Relaxed structures: Fm-3m CaF2(111) on Pnma BaCu2S2(101)

4 cells of CaF2(111) on 1 of BaCu2S2(101), with [10-1] along [010]; the film is strained by +4.3% and +4.0% in the plane and −3.8% along its normal. The learned potential PET-MAD placed the film on the substrate, for up to three pairs of terminations. DFT then relaxed up to 6 Å on each side of the interface, with the rest of the substrate held and the rest of the film rigid, and the same atoms of each slab alone.

The interface (16 Ba, 24 Ca, 32 Cu, 48 F and 32 S atoms), relaxed in r2SCAN+rVV10:
152
Lattice="4.003 0 0 0 13.818 0 0 0 60.48" pbc="T T F"
S 1.01 13.591 7.808
S 3.001 6.069 8.147
Cu 3.011 0.645 8.362
Ba 0.999 3.64 8.528
Cu 2.996 8.12 9.107
Cu 0.996 6.596 9.289
Ba 3.001 11.534 9.528
S 1.002 9.062 9.929
Cu 1.006 0.478 10.016
S 3.002 1.936 10.341
S 0.999 5.166 11.187
Cu 2.999 4.002 11.352
S 1.001 12.665 11.665
Cu 1 10.149 12.034
Ba 2.999 7.3 12.094
Ba 1.001 1.681 12.913
Cu 3.002 12.631 12.87
S 3.002 10.148 13.279
Cu 1.001 5.041 13.635
S 3.002 3.864 13.835
S 1.001 7.194 14.628
S 3.002 0.048 14.893
Cu 3.002 8.529 15.046
Ba 1.001 11.317 15.341
Cu 3.002 2.296 15.648
Cu 1.001 0.618 16.171
Ba 3.002 5.415 16.479
Cu 1.001 8.203 16.774
S 1.001 2.866 16.926
S 3.002 9.539 17.192
S 1.001 12.869 17.984
Cu 3.002 11.691 18.185
S 1.001 6.584 18.54
Ba 3.002 1.233 18.907
Cu 1.001 4.101 18.95
Cu 3.002 6.521 19.732
Ba 1.001 9.389 19.776
S 3.002 4.038 20.142
Cu 1.001 12.749 20.498
S 3.002 11.572 20.698
S 1.001 1.084 21.49
S 3.002 7.756 21.756
Cu 3.002 2.419 21.908
Ba 1.001 5.207 22.203
Cu 3.002 10.004 22.511
Cu 1.001 8.326 23.034
Ba 3.002 13.123 23.341
Cu 1.001 2.093 23.636
S 1.001 10.574 23.789
S 3.002 3.429 24.055
S 1.001 6.759 24.847
Cu 3.002 5.581 25.047
S 1.001 0.474 25.403
Ba 3.002 8.941 25.769
Cu 1.001 11.809 25.812
Cu 3.002 0.411 26.595
Ba 1.001 3.279 26.638
S 3.002 11.746 27.005
Cu 1.001 6.639 27.36
S 3.002 5.462 27.561
S 1.001 8.792 28.353
S 3.002 1.646 28.619
Cu 3.002 10.127 28.771
Ba 1.001 12.915 29.066
Cu 3.045 3.881 29.403
Cu 1.035 2.261 29.9
Ba 2.953 6.972 30.189
Cu 0.958 9.875 30.456
S 1.046 4.433 30.669
S 2.95 11.205 30.947
Cu 3.04 13.431 31.733
S 1.038 0.696 31.772
S 0.886 8.261 32.193
Ba 3.182 3.095 32.856
Cu 2.863 7.842 33.261
Ba 0.83 11.015 33.545
Cu 0.808 6.492 33.84
Cu 0.776 0.321 34.036
F 1.32 2.681 34.53
S 2.789 5.924 34.634
F 2.798 9.731 34.567
S 2.797 13.557 34.996
F 0.711 10.509 36.261
Ca 2.249 2.461 36.687
F 0.271 3.483 36.802
Ca 2.696 9.44 36.772
Ca 0.427 5.706 36.89
Ca 0.67 12.678 36.954
F 0.531 8.007 37.391
F 0.691 0.99 37.556
F 2.398 5.014 37.636
F 2.668 11.655 37.636
F 2.518 2.417 39.022
F 2.549 9.27 39.041
F 0.46 5.84 39.223
F 0.587 12.68 39.238
Ca 0.532 1.253 39.816
Ca 0.531 8.101 39.819
Ca 2.498 4.671 39.856
Ca 2.572 11.577 39.896
F 2.557 0.107 40.553
F 0.518 3.499 40.572
F 2.505 7.02 40.567
F 0.545 10.377 40.567
F 0.53 1.217 42.146
F 2.531 4.671 42.146
F 0.53 8.126 42.146
F 2.531 11.581 42.146
Ca 2.53 0.066 42.86
Ca 0.529 3.521 42.86
Ca 2.53 6.975 42.86
Ca 0.529 10.43 42.86
F 2.531 2.37 43.573
F 0.529 5.825 43.573
F 2.531 9.279 43.573
F 0.529 12.734 43.573
F 2.531 0.066 45.161
F 0.53 3.52 45.161
F 2.531 6.974 45.161
F 0.53 10.429 45.161
Ca 2.53 2.369 45.874
Ca 0.529 5.824 45.874
Ca 2.53 9.278 45.874
Ca 0.529 12.733 45.874
F 0.529 1.219 46.588
F 2.531 4.673 46.588
F 0.529 8.128 46.588
F 2.531 11.582 46.588
F 2.533 2.367 48.177
F 0.531 5.822 48.177
F 2.533 9.276 48.177
F 0.531 12.731 48.177
Ca 0.525 1.216 48.894
Ca 2.527 4.671 48.894
Ca 0.525 8.125 48.894
Ca 2.527 11.58 48.894
F 2.534 0.065 49.615
F 0.532 3.519 49.615
F 2.534 6.974 49.615
F 0.532 10.428 49.615
F 0.536 1.211 51.171
F 2.537 4.666 51.171
F 0.536 8.12 51.171
F 2.537 11.575 51.171
Ca 2.534 0.063 51.901
Ca 0.533 3.518 51.901
Ca 2.534 6.973 51.901
Ca 0.533 10.427 51.901
F 2.538 2.361 52.635
F 0.537 5.816 52.635
F 2.538 9.27 52.635
F 0.537 12.725 52.635

The strained slab of Fm-3m CaF2(111) alone (24 Ca and 48 F atoms), relaxed in r2SCAN+rVV10:
72
Lattice="4.003 0 0 0 13.818 0 0 0 30.24" pbc="T T F"
F 2.488 0.109 6.857
F 0.483 3.567 6.851
F 2.488 7.019 6.86
F 0.485 10.476 6.852
Ca 2.491 2.409 7.587
Ca 0.477 5.864 7.586
Ca 2.485 9.321 7.589
Ca 0.483 12.774 7.587
F 0.487 1.262 8.315
F 2.483 4.713 8.319
F 0.483 8.172 8.318
F 2.485 11.622 8.32
F 2.483 2.405 9.874
F 0.48 5.864 9.87
F 2.482 9.317 9.874
F 0.48 12.775 9.871
Ca 0.478 1.255 10.594
Ca 2.479 4.71 10.593
Ca 0.478 8.165 10.594
Ca 2.478 11.62 10.596
F 2.481 0.103 11.313
F 0.482 3.559 11.311
F 2.48 7.014 11.313
F 0.48 10.472 11.312
F 0.479 1.254 12.901
F 2.481 4.708 12.901
F 0.479 8.163 12.901
F 2.481 11.617 12.901
Ca 2.48 0.103 13.614
Ca 0.478 3.558 13.614
Ca 2.48 7.012 13.614
Ca 0.478 10.467 13.614
F 2.48 2.407 14.327
F 0.479 5.861 14.327
F 2.48 9.316 14.327
F 0.479 12.77 14.327
F 2.481 0.102 15.915
F 0.479 3.557 15.915
F 2.481 7.011 15.915
F 0.479 10.466 15.915
Ca 2.48 2.406 16.629
Ca 0.478 5.861 16.629
Ca 2.48 9.315 16.629
Ca 0.478 12.77 16.629
F 0.479 1.255 17.342
F 2.48 4.71 17.342
F 0.479 8.164 17.342
F 2.48 11.619 17.342
F 2.482 2.404 18.932
F 0.48 5.859 18.932
F 2.482 9.313 18.932
F 0.48 12.768 18.932
Ca 0.475 1.253 19.648
Ca 2.476 4.707 19.648
Ca 0.475 8.162 19.648
Ca 2.476 11.616 19.648
F 2.483 0.102 20.37
F 0.481 3.556 20.37
F 2.483 7.01 20.37
F 0.481 10.465 20.37
F 0.485 1.248 21.926
F 2.487 4.702 21.926
F 0.485 8.157 21.926
F 2.487 11.611 21.926
Ca 2.484 0.1 22.656
Ca 0.482 3.555 22.656
Ca 2.484 7.009 22.656
Ca 0.482 10.464 22.656
F 2.488 2.398 23.389
F 0.486 5.853 23.389
F 2.488 9.307 23.389
F 0.486 12.762 23.389

The interface (16 Ba, 24 Ca, 32 Cu, 48 F and 32 S atoms), relaxed in r2SCAN+rVV10:
152
Lattice="4.003 0 0 0 13.818 0 0 0 60.48" pbc="T T F"
S 0.993 11.315 7.797
S 1.007 5.126 8.265
Cu 2.992 10.472 8.422
Ba 2.998 13.487 8.806
Cu 0.998 3.072 9.09
Cu 3.007 5.098 9.342
Ba 0.999 7.767 9.625
S 2.999 2.381 9.99
Cu 0.998 11.154 10.277
S 3.003 9.895 10.638
S 1.002 13.27 11.334
S 3.005 6.178 11.581
Cu 3.003 0.844 11.761
Ba 0.999 3.646 12.08
Cu 2.997 8.368 12.447
Cu 0.998 6.708 12.891
Ba 3.002 11.525 13.198
Cu 1.001 0.495 13.493
S 1.001 8.976 13.645
S 3.002 1.831 13.911
S 1.001 5.161 14.703
Cu 3.002 3.983 14.904
S 1.001 12.694 15.259
Ba 3.002 7.343 15.626
Cu 1.001 10.211 15.669
Ba 1.001 1.681 16.495
Cu 3.002 12.631 16.452
S 3.002 10.148 16.861
Cu 1.001 5.041 17.217
S 3.002 3.864 17.417
S 1.001 7.194 18.209
S 3.002 0.048 18.475
Cu 3.002 8.529 18.628
Ba 1.001 11.317 18.922
Cu 3.002 2.296 19.23
Cu 1.001 0.618 19.753
Ba 3.002 5.415 20.061
Cu 1.001 8.203 20.355
S 1.001 2.866 20.508
S 3.002 9.539 20.774
S 1.001 12.869 21.566
Cu 3.002 11.691 21.767
S 1.001 6.584 22.122
Ba 3.002 1.233 22.488
Cu 1.001 4.101 22.532
Cu 3.002 6.521 23.314
Ba 1.001 9.389 23.357
S 3.002 4.038 23.724
Cu 1.001 12.749 24.079
S 3.002 11.572 24.28
S 1.001 1.084 25.072
S 3.002 7.756 25.338
Cu 3.002 2.419 25.49
Ba 1.001 5.207 25.785
Cu 3.002 10.004 26.093
Cu 1.001 8.326 26.616
Ba 3.002 13.123 26.923
Cu 1.001 2.093 27.218
S 1.001 10.574 27.371
S 3.002 3.429 27.637
S 1.001 6.759 28.429
Cu 3.002 5.581 28.629
S 1.001 0.474 28.985
Ba 3.006 8.958 29.294
Cu 1.002 11.856 29.455
Ba 1.016 3.266 30.179
Cu 3.007 0.372 30.293
S 3.002 11.785 30.653
Cu 1.02 6.574 30.875
S 3.023 5.395 31.137
S 1.008 8.708 31.764
Cu 2.965 10.088 32.213
S 3.025 1.546 32.376
Ba 1.006 12.881 32.936
Cu 3.06 3.951 32.997
Cu 1.032 2.457 33.205
Ba 3.007 7.026 33.738
Cu 0.932 9.862 33.793
S 1.093 4.436 34.298
S 2.939 10.688 34.472
F 0.985 7.938 35.011
F 1.097 13.321 35.57
F 3.38 2.317 36.223
Ca 3.39 4.512 36.643
F 2.934 6.716 36.685
Ca 1.391 1.391 36.769
Ca 1.83 8.75 36.851
Ca 3.752 11.855 36.868
F 1.413 3.729 37.499
F 3.807 9.445 37.471
F 1.736 11.101 37.52
F 3.363 0.133 37.579
F 3.505 4.95 38.971
F 1.464 1.456 39.061
F 1.628 8.239 39.056
F 3.645 11.805 39.233
Ca 3.521 0.285 39.822
Ca 1.505 3.761 39.785
Ca 3.582 7.194 39.781
Ca 1.603 10.669 39.8
F 3.51 2.638 40.498
F 1.535 6.023 40.518
F 3.591 9.443 40.526
F 1.579 12.989 40.535
F 3.554 0.286 42.094
F 1.553 3.741 42.094
F 3.554 7.195 42.094
F 1.553 10.65 42.094
Ca 3.553 2.59 42.807
Ca 1.552 6.045 42.807
Ca 3.553 9.499 42.807
Ca 1.552 12.954 42.807
F 1.552 1.439 43.52
F 3.554 4.894 43.52
F 1.552 8.348 43.52
F 3.554 11.803 43.52
F 3.554 2.589 45.108
F 1.553 6.044 45.108
F 3.554 9.498 45.108
F 1.553 12.953 45.108
Ca 1.552 1.439 45.822
Ca 3.553 4.893 45.822
Ca 1.552 8.348 45.822
Ca 3.553 11.802 45.822
F 3.554 0.288 46.535
F 1.552 3.742 46.535
F 3.554 7.197 46.535
F 1.552 10.651 46.535
F 1.554 1.437 48.125
F 3.556 4.891 48.125
F 1.554 8.346 48.125
F 3.556 11.8 48.125
Ca 3.55 0.285 48.841
Ca 1.548 3.74 48.841
Ca 3.55 7.194 48.841
Ca 1.548 10.649 48.841
F 3.556 2.588 49.562
F 1.555 6.043 49.562
F 3.556 9.498 49.562
F 1.555 12.952 49.562
F 3.56 0.28 51.119
F 1.559 3.735 51.119
F 3.56 7.189 51.119
F 1.559 10.644 51.119
Ca 3.557 2.587 51.848
Ca 1.556 6.042 51.848
Ca 3.557 9.496 51.848
Ca 1.556 12.951 51.848
F 1.56 1.431 52.582
F 3.561 4.885 52.582
F 1.56 8.34 52.582
F 3.561 11.794 52.582

The interface (16 Ba, 24 Ca, 32 Cu, 48 F and 32 S atoms), relaxed in r2SCAN+rVV10:
152
Lattice="4.003 0 0 0 13.818 0 0 0 60.48" pbc="T T F"
S 1.002 4.629 6.998
Cu 3 5.043 7.74
Ba 0.996 7.676 7.856
S 3 9.978 8.56
Cu 0.999 11.104 8.706
S 1.002 13.327 9.409
S 3.004 6.244 9.844
Cu 3.002 0.431 9.965
Ba 1.001 3.598 10.034
Cu 2.993 8.517 10.456
Cu 0.999 6.721 11.039
Ba 3 11.479 11.352
Cu 0.998 0.459 11.617
S 0.999 8.999 11.761
S 3.004 1.889 11.869
S 1.001 5.161 12.782
Cu 3.002 3.983 12.983
S 1.001 12.694 13.338
Ba 3.002 7.343 13.705
Cu 1.001 10.211 13.748
Cu 3.002 12.631 14.53
Ba 1.001 1.681 14.574
S 3.002 10.148 14.94
Cu 1.001 5.041 15.296
S 3.002 3.864 15.496
S 1.001 7.194 16.288
S 3.002 0.048 16.554
Cu 3.002 8.529 16.707
Ba 1.001 11.317 17.001
Cu 3.002 2.296 17.309
Cu 1.001 0.618 17.832
Ba 3.002 5.415 18.14
Cu 1.001 8.203 18.434
S 1.001 2.866 18.587
S 3.002 9.539 18.853
S 1.001 12.869 19.645
Cu 3.002 11.691 19.845
S 1.001 6.584 20.201
Ba 3.002 1.233 20.567
Cu 1.001 4.101 20.61
Cu 3.002 6.521 21.393
Ba 1.001 9.389 21.436
S 3.002 4.038 21.803
Cu 1.001 12.749 22.158
S 3.002 11.572 22.359
S 1.001 1.084 23.151
S 3.002 7.756 23.417
Cu 3.002 2.419 23.569
Ba 1.001 5.207 23.864
Cu 3.002 10.004 24.172
Cu 1.001 8.326 24.695
Ba 3.002 13.123 25.002
Cu 1.001 2.093 25.297
S 1.001 10.574 25.449
S 3.002 3.429 25.715
S 1.001 6.759 26.508
Cu 3.002 5.581 26.708
S 1.001 0.474 27.063
Ba 3.002 8.941 27.43
Cu 1.001 11.809 27.473
Cu 3.002 0.411 28.256
Ba 1.001 3.279 28.299
S 3.002 11.746 28.666
Cu 1.001 6.639 29.021
S 3.002 5.489 29.216
S 1 8.755 30.106
S 3.002 1.639 30.268
Cu 3.001 10.181 30.409
Ba 1 12.977 30.673
Cu 3.001 3.906 31.021
Cu 0.999 2.147 31.611
Ba 3.002 7.053 31.899
Cu 0.999 10.195 32.053
S 1 4.426 32.195
S 3.001 11.044 32.648
Cu 3.001 13.288 33.337
S 0.999 0.559 33.452
Cu 0.998 5.658 34.229
Ba 3 2.894 34.295
S 3 6.297 34.893
F 0.998 3.557 35.742
F 2.999 1.691 36.92
F 0.997 12.137 36.892
F 2.999 8.83 37.208
Ca 2.999 6.576 37.58
Ca 0.997 9.947 37.568
Ca 2.999 13.236 37.567
Ca 0.998 2.709 37.694
F 2.998 4.195 38.24
F 0.997 7.285 38.277
F 0.997 0.545 38.369
F 2.999 11.099 38.375
F 0.997 9.784 39.832
F 0.997 2.937 39.924
F 2.999 6.421 39.936
F 2.998 13.313 39.919
Ca 0.997 0.596 40.642
Ca 2.998 4.119 40.601
Ca 0.997 7.533 40.611
Ca 2.998 10.983 40.616
F 2.998 1.793 41.331
F 0.997 5.236 41.327
F 2.998 8.71 41.338
F 0.997 12.107 41.327
F 0.997 0.633 42.915
F 2.998 4.087 42.915
F 0.997 7.542 42.915
F 2.998 10.996 42.915
Ca 2.998 1.783 43.628
Ca 0.996 5.238 43.628
Ca 2.998 8.692 43.628
Ca 0.996 12.147 43.628
F 0.997 2.934 44.341
F 2.998 6.389 44.341
F 0.997 9.843 44.341
F 2.998 13.298 44.341
F 2.998 1.784 45.929
F 0.997 5.239 45.929
F 2.998 8.693 45.929
F 0.997 12.148 45.929
Ca 0.996 2.935 46.642
Ca 2.998 6.389 46.642
Ca 0.996 9.844 46.642
Ca 2.998 13.298 46.642
F 0.997 0.631 47.356
F 2.998 4.086 47.356
F 0.997 7.54 47.356
F 2.998 10.995 47.356
F 0.999 2.937 48.945
F 3 6.391 48.945
F 0.999 9.846 48.945
F 3 13.3 48.945
Ca 0.993 0.633 49.662
Ca 2.994 4.088 49.662
Ca 0.993 7.542 49.662
Ca 2.994 10.997 49.662
F 3.001 1.785 50.383
F 0.999 5.239 50.383
F 3.001 8.694 50.383
F 0.999 12.148 50.383
F 1.003 0.638 51.939
F 3.005 4.093 51.939
F 1.003 7.548 51.939
F 3.005 11.002 51.939
Ca 3.002 1.786 52.669
Ca 1 5.241 52.669
Ca 3.002 8.695 52.669
Ca 1 12.15 52.669
F 1.004 2.943 53.403
F 3.006 6.397 53.403
F 1.004 9.852 53.403
F 3.006 13.306 53.403
